Relaxed structures from a DFT study of the asymmetric 85° grain boundary (3 2 -5)/(-2 1 -13) in D023 Al3Zr

They can include metastable forms and reference structures, such as a clean host or a free molecule. Learned potentials proposed many of the starting structures, and made any amorphous part.

A form of the boundary (174 Al and 58 Zr atoms), relaxed in r2SCAN:
232
Lattice="9.0065 0 -0.0074 -0.889 14.4372 -0.001 3.4398 6.9582 31.2701" pbc="T T T"
Al -0.445 7.219 -0.001
Zr 1.927 2.899 0.065
Al 3.613 13.047 0.265
Al 6.077 8.745 0.415
Al 8.562 4.422 0.507
Al 1.166 14.561 0.647
Al 3.616 10.264 0.811
Zr 6.198 5.951 0.936
Al 8.564 1.634 1.029
Zr 1.039 11.774 1.165
Al 3.621 7.462 1.308
Al 6.074 3.157 1.437
Al 7.673 13.29 1.599
Al 1.158 8.994 1.73
Al 3.623 4.673 1.81
Zr 5.308 14.815 2.025
Al 7.675 10.516 2.13
Zr 1.036 6.187 2.169
Al 3.628 1.884 2.353
Al 5.192 12.024 2.535
Al 7.678 7.739 2.622
Al 1.147 3.413 2.742
Al 2.735 13.534 2.903
Zr 5.323 9.252 3.126
Al 7.667 4.943 3.168
Zr 0.158 15.05 3.241
Al 5.234 6.447 3.532
Al 2.747 10.754 3.459
Al 7.693 2.164 3.637
Al 2.751 7.957 3.906
Al 0.294 12.296 3.879
Zr 5.325 3.68 4.146
Zr 0.144 9.507 4.342
Al 6.783 13.807 4.278
Al 2.755 5.168 4.415
Al 4.294 15.307 4.651
Al 0.206 6.705 4.827
Al 6.786 11.049 4.799
Al 2.77 2.392 4.937
Zr 4.413 12.522 5.214
Zr 9.131 3.928 5.35
Al 6.812 8.212 5.34
Al 1.914 14.061 5.533
Al 4.296 9.782 5.904
Al 8.402 15.584 5.888
Al 6.748 5.346 6.127
Zr 4.474 6.972 6.119
Al 1.881 11.316 6.105
Al 6.842 2.471 6.226
Al 1.825 8.496 6.396
Zr 8.287 12.854 6.538
Al 4.271 4.246 6.872
Al 1.837 5.808 6.875
Al 8.239 10.055 7.034
Al 5.804 14.199 6.973
Al 1.897 2.996 7.363
Zr 3.598 15.844 7.388
Zr 8.355 7.227 7.498
Al 5.839 11.412 7.485
Al 1.082 14.723 7.983
Al 5.998 8.72 8.218
Al 8.573 4.476 8.282
Al 3.368 7.783 8.404
Al 6.146 3.341 8.526
Zr 7.42 16 8.513
Al 0.741 11.714 8.718
Zr 3.44 12.746 8.779
Al 2.664 4.942 9.217
Zr 5.405 5.976 9.296
Al 9.037 9.23 9.36
Al 6.329 13.278 9.474
Al 2.587 10.005 9.689
Al 1.699 2.346 9.806
Al 5.289 10.662 10.074
Al 4.321 3.161 10.228
Al 8.075 6.315 10.205
Zr 8.916 14.003 10.364
Zr 1.706 7.291 10.5
Al 2.633 14.878 10.5
Al 7.161 3.842 10.752
Al 7.953 11.345 10.751
Al 4.389 8 11.007
Zr 5.312 15.539 11.152
Al 9.877 4.598 11.306
Al 1.744 12.134 11.295
Zr 7.075 8.724 11.352
Al 4.42 12.866 11.694
Al 7.985 16.285 11.749
Al 3.563 5.355 11.771
Al 9.807 9.438 12.049
Al 6.189 6.026 12.228
Al 7.084 13.556 12.383
Zr 1.708 16.954 12.439
Zr 3.519 10.242 12.458
Al 8.92 6.778 12.808
Al 5.312 3.288 12.869
Al 6.226 10.865 13.039
Al 0.824 14.286 12.962
Al 2.611 7.484 13.298
Al 3.544 15.008 13.403
Zr 8.011 3.97 13.497
Zr 8.911 11.661 13.518
Al 5.327 8.2 13.786
Al 1.723 4.768 13.963
Al 6.196 15.738 13.969
Al 2.615 12.303 14.133
Al 8.003 8.915 14.321
Zr 5.316 13.086 14.543
Zr 4.427 5.417 14.583
Al 8.913 16.467 14.56
Al 1.713 9.628 14.852
Al 7.115 6.212 15.016
Al 2.628 17.185 15.089
Al 8.012 13.735 15.203
Al 4.415 10.332 15.357
Zr 1.722 14.534 15.607
Al 5.321 17.914 15.628
Zr 9.836 6.861 15.654
Al 7.143 11.064 15.904
Al 3.545 7.66 16.059
Al 8.929 4.211 16.172
Al 4.442 15.183 16.246
Al 9.844 11.768 16.41
Al 2.645 4.929 16.702
Zr 6.241 8.309 16.719
Zr 7.13 15.979 16.678
Al 3.555 12.481 16.94
Al 8.942 9.092 17.129
Al 5.362 5.657 17.293
Al 9.835 16.628 17.298
Al 6.23 13.195 17.476
Zr 2.647 9.735 17.744
Zr 3.546 17.425 17.764
Al 8.013 6.387 17.858
Al 8.946 13.912 17.963
Al 5.331 10.531 18.223
Al 10.733 7.11 18.299
Al 6.245 18.107 18.392
Al 2.637 14.617 18.453
Zr 9.849 4.442 18.822
Zr 8.038 11.153 18.803
Al 4.473 7.839 18.878
Al 5.368 15.37 19.034
Al 1.751 11.957 19.213
Al 3.573 5.11 19.513
Al 7.994 16.041 19.49
Al 7.137 8.529 19.567
Zr 4.482 12.671 19.91
Al 9.813 9.261 19.967
Al 1.68 16.797 19.956
Zr 6.245 5.856 20.11
Al 7.169 13.395 20.255
Al 3.605 10.05 20.511
Al 4.396 17.553 20.509
Al 8.925 6.517 20.761
Zr 9.852 14.104 20.762
Zr 2.642 7.392 20.898
Al 7.236 18.234 21.033
Al 3.482 15.081 21.057
Al 6.268 10.733 21.188
Al 9.859 19.049 21.456
Al 8.97 11.39 21.572
Al 5.228 8.117 21.788
Al 2.52 12.165 21.902
Zr 6.152 15.42 21.965
Al 8.893 16.453 22.044
Zr 8.117 8.649 22.482
Al 10.816 9.681 22.544
Zr 4.137 5.395 22.748
Al 5.412 18.054 22.736
Al 8.19 13.613 22.858
Al 5.56 12.676 23.044
Al 2.984 16.919 22.98
Al 10.476 6.672 23.278
Al 5.719 9.983 23.777
Zr 3.203 14.168 23.764
Zr 7.96 5.551 23.874
Al 9.661 18.4 23.899
Al 3.318 11.341 24.228
Al 5.753 7.196 24.289
Al 9.72 15.587 24.387
Al 7.286 17.149 24.39
Zr 3.27 8.541 24.724
Al 9.732 12.9 24.865
Al 4.715 18.925 25.036
Zr 7.083 14.423 25.142
Al 4.809 16.049 25.135
Al 9.676 10.079 25.156
Al 3.155 5.811 25.374
Al 7.262 11.614 25.357
Al 9.643 7.334 25.728
Al 4.745 13.183 25.922
Zr 2.427 17.467 25.912
Zr 7.144 8.874 26.048
Al 8.787 19.003 26.325
Al 11.351 14.69 26.435
Al 4.771 10.346 26.462
Al 7.264 6.089 26.611
Al 8.802 16.227 26.847
Zr 11.414 11.888 26.92
Al 4.774 7.588 26.983
Zr 6.232 17.715 27.115
Al 11.263 9.1 27.383
Al 8.807 13.438 27.356
Al 3.864 19.231 27.625
Al 6.323 14.948 27.729
Al 8.81 10.641 27.802
Zr 11.399 6.346 28.021
Zr 6.235 12.143 28.136
Al 3.89 16.452 28.094
Al 8.822 7.861 28.358
Al 10.41 17.982 28.519
Al 3.88 13.656 28.64
Al 6.365 9.372 28.727
Al 7.93 19.511 28.909
Al 3.883 10.88 29.132
Zr 10.521 15.209 29.093
Zr 6.249 6.58 29.237
Al 10.399 12.401 29.532
Al 7.934 16.723 29.452
Al 3.885 8.106 29.662
Al 5.484 18.239 29.825
Al 7.936 13.933 29.954
Zr 10.519 9.621 30.097
Al 2.994 19.761 30.233
Zr 5.36 15.444 30.326
Al 7.942 11.131 30.45
Al 10.392 6.834 30.615
Al 5.48 12.65 30.847
Al 2.996 16.973 30.754
Al 7.944 8.348 30.996
Zr 9.631 18.497 31.197
